Relaxed point defects in Na2Pd3Pt3Si3Ge (Pm)

Each is one defect in a periodic cell, named by the atoms that it adds and removes. Nearby atoms may have rearranged, and its site needn't be the most stable one. Unless it was free, the lattice is the bulk crystal's, which may come from another functional.

One interstitial He atom (Ge2HeNa4Pd6Pt6Si6), relaxed in r2SCAN with the lattice free:
25
Lattice="-0.0074 -0.0002 5.7747 7.0742 -0.0003 5.778 -0.0002 9.9144 -0.0004" pbc="T T T"
Pd 1.551 2.35 1.339
Pd 1.55 7.485 1.339
He 1.393 4.915 2.751
Pd 1.578 9.875 2.818
Na 3.495 4.918 2.916
Si 0.021 1.809 3.18
Si 0.02 8.026 3.179
Pd 2.133 2.366 4.224
Pt 4.957 2.422 4.19
Pt 4.957 7.413 4.19
Pd 2.133 7.469 4.224
Ge 0.043 3.403 5.343
Ge 0.043 6.431 5.342
Na 3.654 9.875 5.435
Pd 2.115 4.917 5.705
Pt 4.98 4.917 5.718
Na 0.007 9.874 5.766
Si 3.593 3.01 6.067
Si 3.593 6.825 6.067
Pt 5.715 2.396 7.098
Pt 5.714 7.439 7.098
Si 3.592 1.496 8.229
Si 3.592 8.339 8.229
Na 6.456 4.918 8.414
Pt 5.552 9.875 8.563
